Relaxed structures from a DFT study of an O vacancy holding one H in amorphous In-Ga-Zn oxide (In:Ga:Zn = 3:1:1)

They can include metastable forms and reference structures, such as a clean host or a free molecule. Learned potentials proposed many of the starting structures, and made any amorphous part.

A periodic cell (Ga14HIn42O97Zn14, charge +1), relaxed in r2SCAN:
168
Lattice="13.0071 0 0 0 13.0071 0 0 0 13.0071" pbc="T T T"
O 3.169 5.806 0.04
O 2.261 8.497 0.022
O 6.278 10.5 0.19
O 3.569 11.27 0.241
O 11.715 0.757 0.321
O 8.114 8.354 0.261
O 10.333 5.715 0.485
Zn 8.227 10.332 0.545
Ga 5.009 5.989 0.551
Ga 11.634 7.052 0.634
Zn 11.419 10.258 0.596
O 6.931 5.477 0.742
Ga 1.801 6.833 0.703
O 8.897 0.536 0.919
Ga 8.064 2.144 0.864
In 3.278 3.424 0.915
In 1.769 10.309 0.937
In 12.68 2.463 0.982
O 1.231 3.819 1.006
O 5.401 7.69 1.253
O 1.501 12.582 1.263
Ga 3.207 0.335 1.362
Ga 5.005 10.939 1.402
O 6.295 2.224 1.472
O 12.065 8.679 1.504
Zn 10.533 0.366 1.966
O 4.51 4.773 2.011
In 7.456 7.272 1.962
H 8.225 11.17 2.115
O 11.493 11.656 2.118
O 8.651 3.337 2.227
O 4.759 12.633 2.213
O 11.783 3.692 2.371
In 6.582 4.174 2.36
In 10.095 4.985 2.44
O 1.812 6.669 2.515
O 3.425 1.943 2.562
O 11.919 6.408 2.659
In 0.444 5.006 2.927
O 1.151 10.106 2.869
O 4.41 10.068 2.876
O 9.139 6.746 3.016
O 0.313 1.546 3.08
In 5.513 1.385 3.248
In 0.462 12.178 3.164
Ga 12.27 8.132 3.261
In 3.534 5.854 3.505
O 6.424 6.019 3.462
O 7.502 9 3.483
O 10.392 1.141 3.746
Zn 10.655 11.018 3.686
Ga 2.041 1.747 3.823
O 2.13 4.177 3.834
In 7.561 11.289 3.897
O 2.306 12.875 3.859
O 7.272 0.412 4.045
O 10.968 9.175 4.145
In 8.645 2.338 4.204
In 11.854 2.67 4.25
In 5.524 8.724 4.15
Zn 2.154 8.999 4.16
O 6.564 3.138 4.255
O 3.687 7.78 4.44
In 3.951 11.689 4.356
O 9.955 4.069 4.464
In 9.19 8.11 4.568
O 0.353 8.145 4.818
O 12.251 11.751 4.853
O 12.592 4.597 5.014
O 9.304 11.5 5.014
O 4.776 0.6 5.146
O 5.835 10.694 5.083
In 6.343 5.15 5.324
O 4.245 5.222 5.371
O 2.706 10.414 5.387
Zn 10.822 0.046 5.47
O 1.941 2.08 5.626
Ga 10.897 5.146 5.659
O 10.463 6.92 5.775
In 12.465 9.905 5.761
In 2.138 4.288 5.94
O 6.132 7.416 5.864
O 11.839 1.726 6.105
In 6.811 0.77 6.162
O 8.701 1.67 6.199
O 8.594 9.006 6.441
O 1.992 6.33 6.517
In 3.977 7.045 6.546
In 3.607 1.299 6.796
Ga 0.593 7.398 6.804
O 7.082 4.348 7.019
Zn 5.543 10.702 7.051
Zn 0.411 1.903 7.181
Ga 7.27 7.917 7.213
O 0.739 9.156 7.246
In 9.092 11.123 7.172
O 3.588 3.461 7.303
O 10.466 4.441 7.327
O 11.01 9.994 7.259
In 2.415 10.469 7.434
O 7.07 12.062 7.374
O 10.523 12.737 7.459
In 10.287 1.947 7.603
O 0.836 3.93 7.619
O 4.076 11.989 7.615
O 5.587 1.601 7.704
In 10.303 7.953 7.65
O 3.728 8.823 7.728
O 12.275 6.823 8.016
O 0.904 11.846 8.026
O 8.471 6.837 8.073
O 5.045 6.163 8.232
O 6.328 9.182 8.215
Zn 11.987 11.599 8.21
O 2.018 1.4 8.268
In 5.431 3.93 8.258
In 12.132 4.588 8.566
In 8.51 4.819 8.562
O 12.06 2.363 8.857
In 2.262 3.332 9.037
In 5.609 12.943 9.014
O 9.338 2.968 9.124
In 4.761 7.89 9.338
O 8.8 10.763 9.253
In 1.822 12.876 9.633
O 10.327 8.379 9.715
Ga 7.204 10.048 9.655
O 6.921 3.967 9.812
O 4.176 3.385 9.91
O 11.917 11.102 10.091
O 5.89 11.211 10.132
O 3.001 6.909 10.163
In 12.12 7.433 10.335
O 3.852 0.178 10.37
In 8.177 2.053 10.5
O 11.88 5.383 10.463
Zn 10.224 10.319 10.469
O 2.136 10.943 10.51
O 0.768 8.629 10.551
O 6.426 1.043 10.669
O 7.289 8.569 10.725
O 9.866 0.786 10.83
In 11.735 1.677 10.799
O 1.772 4.202 10.823
Ga 0.386 10.408 10.845
O 8.886 5.626 10.905
O 0.508 0.629 11.055
In 3.68 5.158 11.069
O 4.272 9.079 11.092
Ga 2.49 8.304 11.2
In 4.128 11.226 11.238
In 4.703 1.945 11.412
In 9.1 7.641 11.447
In 7.043 4.824 11.721
O 5.517 6.411 11.662
Zn 10.384 4.687 11.843
Zn 0.291 4.661 11.9
O 11.826 3.309 12.145
O 11.062 8.016 12.121
O 8.252 3.111 12.312
O 4.876 3.846 12.423
In 6.001 8.509 12.391
Zn 9.8 12.77 12.397
O 9.834 10.822 12.491
O 0.13 10.774 12.659
Zn 0.293 12.763 12.743
O 0.227 6.348 12.906
O 3.362 1.502 12.951

A periodic cell (Ga14HIn42O97Zn14, charge +1), relaxed in HSE06:
168
Lattice="13.0071 0 0 0 13.0071 0 0 0 13.0071" pbc="T T T"
O 2.243 8.496 0.026
O 3.181 5.825 0.051
O 6.287 10.477 0.193
O 3.591 11.241 0.222
O 8.122 8.323 0.265
O 11.758 0.799 0.351
O 10.36 5.697 0.504
Zn 8.227 10.3 0.517
Ga 5.021 5.976 0.558
Ga 11.639 7.047 0.624
Zn 11.434 10.277 0.607
O 6.93 5.456 0.748
Ga 1.804 6.829 0.716
O 8.91 0.549 0.917
Ga 8.056 2.143 0.871
In 3.289 3.421 0.941
In 1.794 10.325 0.917
In 12.69 2.508 0.983
O 1.256 3.815 1.058
O 5.424 7.677 1.244
O 1.526 12.586 1.261
Ga 3.212 0.359 1.38
Ga 5.019 10.952 1.39
O 6.298 2.216 1.502
O 12.019 8.668 1.508
Zn 10.552 0.39 1.962
O 4.509 4.779 2.028
In 7.461 7.255 1.965
H 8.196 11.171 2.15
O 11.495 11.666 2.122
O 8.651 3.331 2.23
O 4.759 12.644 2.202
O 11.787 3.693 2.389
In 6.585 4.162 2.364
In 10.097 4.981 2.448
O 1.806 6.664 2.52
O 3.418 1.942 2.59
O 11.924 6.395 2.667
O 1.176 10.125 2.835
O 4.448 10.092 2.875
In 0.439 5.009 2.957
O 9.149 6.745 3.008
O 0.311 1.541 3.114
In 0.468 12.165 3.153
In 5.517 1.38 3.266
Ga 12.235 8.114 3.258
In 3.514 5.855 3.505
O 6.474 5.983 3.466
O 7.496 8.976 3.489
Zn 10.651 11.008 3.68
O 10.39 1.148 3.755
Ga 2.033 1.714 3.844
O 2.117 4.219 3.875
In 7.563 11.297 3.911
O 2.3 12.855 3.868
O 7.261 0.409 4.068
Zn 2.148 9.006 4.144
O 10.94 9.161 4.141
In 8.643 2.336 4.208
In 5.525 8.745 4.153
In 11.846 2.667 4.257
O 6.564 3.126 4.254
In 3.963 11.692 4.343
O 3.701 7.782 4.414
O 9.938 4.065 4.465
In 9.167 8.097 4.567
O 0.338 8.162 4.791
O 12.257 11.725 4.84
O 12.556 4.585 5.022
O 9.303 11.489 5.018
O 4.767 0.594 5.149
O 5.851 10.701 5.077
In 6.325 5.138 5.312
O 4.243 5.236 5.364
O 2.757 10.4 5.373
Zn 10.844 0.036 5.465
O 1.969 2.089 5.637
Ga 10.872 5.144 5.659
In 12.423 9.878 5.741
O 10.432 6.915 5.776
O 6.121 7.424 5.857
In 2.166 4.298 5.96
O 11.839 1.728 6.114
In 6.818 0.771 6.174
O 8.699 1.669 6.194
O 8.58 8.991 6.448
O 1.992 6.344 6.503
In 3.977 7.06 6.519
In 3.62 1.315 6.8
Ga 0.603 7.412 6.808
O 7.044 4.356 7.01
Zn 5.564 10.73 7.045
Zn 0.421 1.928 7.178
Ga 7.247 7.911 7.218
O 0.735 9.177 7.201
O 10.998 9.973 7.249
In 9.096 11.116 7.168
O 3.6 3.472 7.319
O 10.457 4.475 7.342
In 2.417 10.478 7.398
O 7.085 12.068 7.371
O 10.534 12.717 7.452
In 10.286 1.905 7.603
O 0.854 3.938 7.634
In 10.273 7.941 7.641
O 4.081 11.976 7.628
O 5.578 1.582 7.698
O 3.677 8.803 7.72
O 12.277 6.839 7.999
O 0.926 11.84 8.034
O 8.45 6.821 8.066
O 5.029 6.189 8.214
O 6.302 9.172 8.225
Zn 12.005 11.566 8.206
O 2.031 1.408 8.276
In 5.423 3.978 8.278
In 12.135 4.597 8.543
In 8.496 4.798 8.514
O 12.03 2.389 8.862
O 9.257 2.922 9.049
In 2.28 3.332 9.042
In 5.59 12.949 9.021
O 8.785 10.752 9.237
In 4.701 7.896 9.313
In 1.828 12.876 9.63
O 10.318 8.364 9.698
Ga 7.187 10.048 9.651
O 6.925 4.017 9.808
O 4.187 3.399 9.919
O 11.923 11.061 10.081
O 5.886 11.224 10.133
O 3 6.889 10.189
In 12.116 7.45 10.301
O 3.847 0.177 10.379
O 11.911 5.403 10.43
Zn 10.216 10.31 10.446
In 8.168 2.062 10.498
O 2.13 10.961 10.528
O 6.411 1.071 10.648
O 0.77 8.624 10.556
In 11.75 1.694 10.801
O 1.794 4.186 10.823
O 7.317 8.603 10.755
O 9.877 0.831 10.85
O 8.903 5.63 10.934
Ga 0.394 10.403 10.855
O 0.49 0.611 11.033
In 3.683 5.15 11.099
O 4.269 9.066 11.078
Ga 2.486 8.285 11.217
In 4.121 11.214 11.223
In 4.697 1.952 11.417
In 9.102 7.639 11.445
In 7.066 4.841 11.722
O 5.529 6.395 11.675
Zn 10.426 4.725 11.839
Zn 0.301 4.692 11.857
O 11.854 3.325 12.129
O 11.067 7.978 12.093
O 8.196 3.09 12.308
O 4.846 3.838 12.442
In 6.006 8.492 12.387
Zn 9.771 12.772 12.387
O 9.834 10.826 12.487
O 0.142 10.782 12.664
Zn 0.304 12.778 12.748
O 0.237 6.339 12.921
O 3.38 1.512 12.968

A periodic cell (Ga14HIn42O97Zn14, net moment 1 μB), relaxed in r2SCAN:
168
Lattice="13.0071 0 0 0 13.0071 0 0 0 13.0071" pbc="T T T"
O 3.153 5.753 0.003
O 2.209 8.454 0.002
O 3.61 10.931 0.157
O 11.669 0.773 0.312
O 8.136 8.218 0.335
O 6.442 10.463 0.409
O 10.311 5.739 0.511
Ga 4.993 5.962 0.518
Ga 11.634 7.058 0.632
Zn 11.445 10.268 0.571
Ga 8.383 2.323 0.684
Ga 1.793 6.793 0.675
In 3.189 3.472 0.842
O 6.884 5.373 0.821
Zn 8.397 10.131 0.769
O 8.819 0.522 0.948
O 1.15 3.884 0.938
In 1.752 10.285 0.917
In 12.651 2.479 0.99
O 6.542 2.096 1.092
O 5.331 7.702 1.138
O 1.563 12.539 1.182
Ga 4.949 10.789 1.411
Ga 3.179 0.476 1.512
O 12.079 8.685 1.49
In 6.77 0.27 2.034
Zn 10.588 0.352 1.977
O 4.491 4.744 1.984
In 7.325 7.204 2.002
O 4.794 12.599 1.974
O 11.597 11.683 2.076
O 8.719 3.337 2.176
In 6.408 3.872 2.241
H 9.086 10.744 2.16
O 11.784 3.733 2.377
O 3.282 2.096 2.457
In 10.075 5.022 2.471
O 1.834 6.659 2.487
O 11.873 6.448 2.699
In 0.437 5.05 2.931
O 1.123 10.089 2.857
O 4.372 10.07 2.971
O 0.3 1.547 3.059
In 0.512 12.188 3.139
O 8.854 6.544 3.233
Ga 12.305 8.181 3.256
In 3.597 5.915 3.51
O 5.915 6.5 3.493
O 7.511 9.034 3.507
Zn 10.546 10.969 3.51
O 2.431 12.942 3.619
O 10.375 1.171 3.719
Ga 2.054 1.847 3.782
O 2.119 4.219 3.834
O 7.376 0.494 4.016
O 10.956 9.184 4.113
In 7.49 11.166 4.072
In 8.641 2.425 4.234
In 11.86 2.683 4.242
O 6.796 3.537 4.209
In 5.489 8.608 4.178
Zn 2.156 9.102 4.206
In 3.977 11.732 4.409
O 10.027 4.065 4.476
O 3.565 7.827 4.564
In 9.193 8.116 4.565
O 0.34 8.177 4.839
O 12.24 11.772 4.785
O 12.628 4.62 5.029
O 9.314 11.488 5.002
O 5.762 10.559 5.203
O 4.756 0.459 5.333
In 6.339 5.317 5.251
Zn 10.812 0.021 5.401
O 4.222 5.239 5.398
O 2.533 10.611 5.398
O 1.9 2.078 5.595
Ga 10.933 5.178 5.664
In 12.46 9.965 5.736
O 10.486 6.951 5.774
In 2.075 4.315 5.928
O 6.123 7.422 5.99
In 6.72 0.792 6.108
O 11.823 1.723 6.084
O 8.617 1.708 6.212
O 8.588 9.033 6.442
O 1.935 6.318 6.612
In 3.92 7.016 6.594
In 3.59 1.367 6.78
Ga 0.561 7.434 6.809
O 7.042 4.469 6.996
Zn 5.48 10.648 7.135
Zn 0.389 1.885 7.178
O 11.003 10.026 7.239
In 9.072 11.157 7.165
O 3.546 3.491 7.291
O 10.464 4.466 7.313
Ga 7.298 7.959 7.27
O 0.705 9.191 7.256
O 7.043 12.078 7.352
O 10.504 12.758 7.419
In 2.384 10.491 7.467
In 10.261 1.938 7.556
O 0.795 3.903 7.624
O 5.579 1.647 7.742
In 10.328 7.989 7.654
O 3.729 8.841 7.706
O 4.067 11.867 7.816
O 12.256 6.835 8.03
O 0.869 11.904 8.009
O 8.508 6.874 8.101
In 5.425 3.935 8.223
Zn 11.966 11.632 8.19
O 2.017 1.416 8.254
O 4.939 6.121 8.311
O 6.336 9.174 8.315
In 8.499 4.838 8.508
In 12.105 4.568 8.584
O 12.02 2.333 8.856
In 2.251 3.349 9.03
In 5.604 12.957 9.019
O 9.333 2.981 9.07
O 8.814 10.802 9.241
In 4.732 7.901 9.33
In 1.808 12.904 9.626
O 10.356 8.404 9.72
Ga 7.226 10.108 9.703
O 6.93 3.976 9.803
O 4.178 3.381 9.897
O 11.904 11.152 10.073
O 2.967 6.924 10.167
O 5.945 11.279 10.233
In 12.131 7.413 10.335
O 3.837 0.2 10.383
In 8.144 2.098 10.425
O 2.112 10.946 10.442
O 11.855 5.368 10.472
O 0.758 8.645 10.523
Zn 10.235 10.309 10.45
O 6.431 1.069 10.694
In 11.692 1.667 10.806
O 1.774 4.216 10.818
O 7.38 8.67 10.81
Ga 0.365 10.421 10.808
O 9.797 0.819 10.907
O 8.869 5.69 10.891
In 3.708 5.174 11.008
O 0.48 0.642 11.053
O 4.285 9.081 11.055
Ga 2.479 8.322 11.198
In 4.087 11.231 11.181
In 4.697 1.956 11.432
In 9.132 7.664 11.476
O 5.543 6.429 11.64
In 7.052 4.885 11.696
Zn 0.278 4.637 11.907
Zn 10.309 4.655 11.871
O 11.799 3.3 12.148
O 11.087 8.026 12.122
O 8.548 3.278 12.166
O 4.929 3.882 12.401
In 6.031 8.57 12.388
Zn 9.752 12.671 12.375
O 9.853 10.766 12.451
O 0.132 10.779 12.622
Zn 0.293 12.778 12.747
O 3.349 1.524 12.94
O 0.203 6.343 12.893

A periodic cell (Ga14HIn42O97Zn14, net moment 1 μB), relaxed in HSE06:
168
Lattice="13.0071 0 0 0 13.0071 0 0 0 13.0071" pbc="T T T"
O 3.161 5.755 0.021
O 3.632 10.928 0.134
O 11.712 0.808 0.345
O 8.143 8.203 0.34
O 6.442 10.442 0.386
O 10.342 5.726 0.539
Ga 5.006 5.947 0.515
Ga 11.64 7.056 0.619
Zn 11.452 10.279 0.581
Ga 8.383 2.333 0.693
Ga 1.801 6.802 0.681
Zn 8.388 10.124 0.743
O 6.89 5.367 0.818
In 3.191 3.482 0.875
In 1.784 10.301 0.892
O 8.823 0.536 0.95
In 12.657 2.515 0.998
O 1.163 3.886 0.964
O 6.555 2.108 1.129
O 5.348 7.687 1.122
O 1.592 12.549 1.179
Ga 3.194 0.495 1.444
Ga 4.971 10.819 1.39
O 12.026 8.67 1.506
O 4.805 12.637 1.897
Zn 10.6 0.369 1.98
O 4.503 4.738 1.995
In 7.329 7.199 1.997
In 6.768 0.296 2.07
O 11.592 11.686 2.084
O 8.742 3.338 2.179
In 6.428 3.89 2.242
H 9.06 10.755 2.169
O 11.801 3.734 2.402
O 3.221 2.064 2.459
In 10.086 5.022 2.488
O 1.836 6.675 2.484
O 11.877 6.427 2.722
O 1.16 10.103 2.816
In 0.446 5.059 2.947
O 4.439 10.12 2.97
O 0.28 1.52 3.087
In 0.506 12.154 3.128
O 8.858 6.548 3.223
Ga 12.262 8.155 3.262
In 3.595 5.928 3.505
O 5.924 6.514 3.487
O 7.515 9.032 3.516
Zn 10.526 10.947 3.502
O 10.37 1.177 3.733
O 2.397 12.885 3.687
Ga 2.03 1.742 3.797
O 2.13 4.305 3.853
O 7.363 0.51 4.039
O 10.923 9.164 4.117
In 7.485 11.159 4.061
In 8.642 2.433 4.247
O 6.82 3.569 4.196
In 5.498 8.616 4.174
Zn 2.136 9.09 4.198
In 11.856 2.678 4.252
In 3.98 11.714 4.433
O 10.028 4.063 4.483
O 3.583 7.836 4.54
In 9.168 8.1 4.576
O 0.322 8.193 4.817
O 12.24 11.736 4.777
O 12.617 4.6 5.043
O 9.294 11.474 5.003
In 6.321 5.327 5.236
O 5.784 10.556 5.208
Zn 10.828 0.004 5.388
O 4.744 0.435 5.368
O 4.227 5.26 5.392
O 2.582 10.563 5.406
O 1.915 2.109 5.586
Ga 10.932 5.175 5.668
In 12.413 9.933 5.723
O 10.467 6.942 5.777
In 2.069 4.334 5.925
O 6.127 7.425 5.981
In 6.72 0.783 6.124
O 11.823 1.72 6.094
O 8.609 1.707 6.211
O 8.581 9.009 6.459
O 1.93 6.333 6.594
In 3.918 7.024 6.572
In 3.599 1.426 6.765
Ga 0.569 7.446 6.833
O 7.008 4.465 6.972
Zn 5.518 10.665 7.138
Zn 0.393 1.912 7.181
O 0.694 9.208 7.227
O 10.99 10.001 7.237
In 9.075 11.143 7.16
O 3.544 3.522 7.292
O 10.464 4.497 7.329
Ga 7.282 7.942 7.283
O 7.056 12.086 7.359
O 10.515 12.73 7.408
In 2.39 10.48 7.455
In 10.261 1.883 7.556
O 0.8 3.914 7.637
O 5.561 1.641 7.738
In 10.304 7.967 7.654
O 3.672 8.795 7.72
O 4.086 11.801 7.868
O 12.253 6.849 8.026
O 0.895 11.891 8.026
O 8.493 6.844 8.096
In 5.417 3.974 8.23
Zn 11.987 11.594 8.188
O 2.034 1.427 8.253
O 4.943 6.141 8.287
O 6.321 9.156 8.329
In 8.488 4.801 8.435
In 12.101 4.566 8.582
O 11.992 2.348 8.866
O 9.27 2.935 8.997
In 2.262 3.359 9.026
In 5.582 12.963 9.022
O 8.8 10.788 9.225
In 4.694 7.892 9.315
In 1.818 12.907 9.622
O 10.344 8.387 9.711
Ga 7.212 10.107 9.704
O 6.944 4.011 9.789
O 4.183 3.407 9.892
O 11.909 11.114 10.068
O 2.97 6.902 10.191
O 5.953 11.297 10.241
In 12.123 7.425 10.312
O 3.834 0.203 10.39
In 8.143 2.112 10.425
Zn 10.226 10.301 10.434
O 11.885 5.384 10.454
O 0.757 8.642 10.523
O 2.107 10.966 10.472
O 6.42 1.105 10.666
In 11.704 1.676 10.815
O 1.786 4.199 10.815
O 7.399 8.696 10.835
Ga 0.371 10.418 10.82
O 9.807 0.851 10.924
O 8.881 5.7 10.943
O 0.466 0.621 11.034
In 3.7 5.165 11.04
O 4.283 9.07 11.036
Ga 2.476 8.312 11.196
In 4.09 11.219 11.156
In 4.695 1.98 11.413
In 9.132 7.667 11.483
O 5.548 6.418 11.643
In 7.064 4.901 11.685
Zn 0.284 4.657 11.886
Zn 10.317 4.668 11.892
O 11.811 3.31 12.14
O 11.091 8.004 12.102
O 8.523 3.27 12.164
O 4.921 3.888 12.403
In 6.031 8.556 12.382
O 9.854 10.774 12.446
Zn 9.709 12.676 12.368
O 0.141 10.782 12.632
Zn 0.298 12.785 12.752
O 3.356 1.575 12.921
O 0.214 6.342 12.908
O 2.203 8.459 13

A periodic cell (Ga14HIn42O97Zn14, charge -1), relaxed in r2SCAN:
168
Lattice="13.0071 0 0 0 13.0071 0 0 0 13.0071" pbc="T T T"
O 3.17 5.814 0.036
O 2.263 8.508 0.021
O 6.283 10.517 0.204
O 11.702 0.752 0.323
O 8.116 8.373 0.269
O 3.569 11.287 0.253
O 10.337 5.724 0.483
Ga 5.011 6 0.546
Ga 11.638 7.062 0.639
Zn 11.419 10.265 0.599
Zn 8.234 10.353 0.559
O 6.938 5.494 0.742
Ga 1.807 6.845 0.701
O 8.895 0.547 0.92
Ga 8.07 2.158 0.861
In 3.28 3.434 0.911
In 1.77 10.316 0.946
In 12.685 2.459 0.982
O 1.231 3.832 1.005
O 5.395 7.703 1.251
O 1.499 12.591 1.266
Ga 3.212 0.337 1.359
Ga 5.004 10.947 1.414
O 6.3 2.24 1.466
O 12.069 8.688 1.508
Zn 10.53 0.369 1.972
O 4.515 4.784 2.006
In 7.453 7.291 1.967
H 8.261 11.17 2.116
O 11.493 11.658 2.122
O 8.655 3.351 2.225
O 4.769 12.645 2.215
O 11.787 3.7 2.365
In 6.587 4.19 2.36
In 10.101 4.996 2.439
O 1.819 6.684 2.515
O 3.431 1.953 2.557
O 11.927 6.42 2.662
In 0.455 5.013 2.918
O 1.139 10.107 2.879
O 4.397 10.074 2.884
O 9.14 6.754 3.015
O 0.32 1.554 3.074
In 5.52 1.397 3.247
In 0.465 12.189 3.168
Ga 12.288 8.146 3.267
In 3.548 5.867 3.507
O 6.415 6.043 3.462
O 7.509 9.014 3.49
O 10.397 1.153 3.746
Zn 10.665 11.023 3.697
Ga 2.05 1.758 3.821
O 2.144 4.185 3.828
In 7.572 11.3 3.899
O 2.314 12.884 3.854
O 7.284 0.424 4.039
In 8.65 2.352 4.204
In 11.863 2.679 4.246
In 5.528 8.734 4.159
Zn 2.159 9.008 4.167
O 10.983 9.182 4.153
O 6.571 3.156 4.254
In 3.954 11.698 4.374
O 9.966 4.08 4.461
O 3.688 7.79 4.455
In 9.203 8.117 4.569
O 0.362 8.148 4.83
O 12.258 11.768 4.86
O 12.606 4.606 5.006
O 9.315 11.519 5.018
O 4.785 0.612 5.147
O 5.838 10.703 5.086
In 6.36 5.167 5.33
O 4.258 5.23 5.375
O 2.686 10.432 5.396
Zn 10.823 0.059 5.476
O 1.942 2.086 5.624
Ga 10.912 5.153 5.659
O 10.473 6.926 5.778
In 12.494 9.926 5.777
In 2.146 4.293 5.937
O 6.141 7.425 5.874
O 11.843 1.736 6.102
In 6.82 0.781 6.164
O 8.71 1.685 6.201
O 8.608 9.021 6.44
O 1.998 6.333 6.524
In 3.984 7.047 6.561
In 3.611 1.3 6.802
Ga 0.594 7.399 6.804
O 7.103 4.36 7.026
Zn 5.554 10.713 7.056
Zn 0.414 1.911 7.181
Ga 7.285 7.934 7.215
In 9.098 11.137 7.179
O 3.591 3.465 7.303
O 10.476 4.438 7.32
O 0.754 9.153 7.262
O 11.022 10.01 7.264
O 7.08 12.075 7.378
In 2.429 10.472 7.453
O 10.525 12.756 7.467
In 10.291 1.969 7.607
O 0.84 3.94 7.615
O 4.085 12.001 7.615
O 5.599 1.62 7.711
In 10.318 7.969 7.654
O 3.746 8.827 7.739
O 12.278 6.826 8.025
O 0.906 11.851 8.031
O 8.485 6.855 8.078
O 5.047 6.156 8.245
O 6.345 9.2 8.216
Zn 11.988 11.621 8.218
O 2.016 1.407 8.269
In 5.442 3.926 8.255
In 12.136 4.595 8.574
In 8.522 4.835 8.575
O 12.075 2.368 8.853
In 2.262 3.339 9.038
In 5.624 12.955 9.02
O 9.373 2.995 9.153
O 8.81 10.778 9.262
In 4.787 7.893 9.351
In 1.824 12.885 9.638
O 10.332 8.395 9.723
Ga 7.214 10.06 9.663
O 6.93 3.961 9.815
O 4.179 3.391 9.911
O 11.918 11.124 10.101
O 5.904 11.225 10.146
O 3.004 6.927 10.161
In 12.122 7.436 10.342
O 3.857 0.189 10.367
In 8.187 2.061 10.501
O 11.876 5.385 10.476
Zn 10.229 10.327 10.482
O 2.139 10.949 10.518
O 0.765 8.641 10.553
O 6.438 1.047 10.685
O 7.287 8.571 10.724
O 9.871 0.785 10.825
In 11.737 1.686 10.792
O 1.773 4.216 10.825
Ga 0.386 10.419 10.848
O 8.884 5.639 10.904
O 0.515 0.645 11.065
In 3.683 5.171 11.06
O 4.278 9.097 11.099
Ga 2.495 8.328 11.193
In 4.134 11.244 11.247
In 4.71 1.954 11.414
In 9.103 7.653 11.453
In 7.042 4.832 11.72
O 5.519 6.425 11.657
Zn 10.371 4.679 11.845
Zn 0.288 4.665 11.906
O 11.067 8.032 12.129
O 11.826 3.309 12.153
O 8.281 3.13 12.313
O 4.886 3.862 12.422
In 6.003 8.529 12.394
Zn 9.819 12.785 12.404
O 9.838 10.833 12.496
O 0.131 10.78 12.664
Zn 0.29 12.77 12.746
O 3.361 1.51 12.949
O 0.23 6.357 12.912
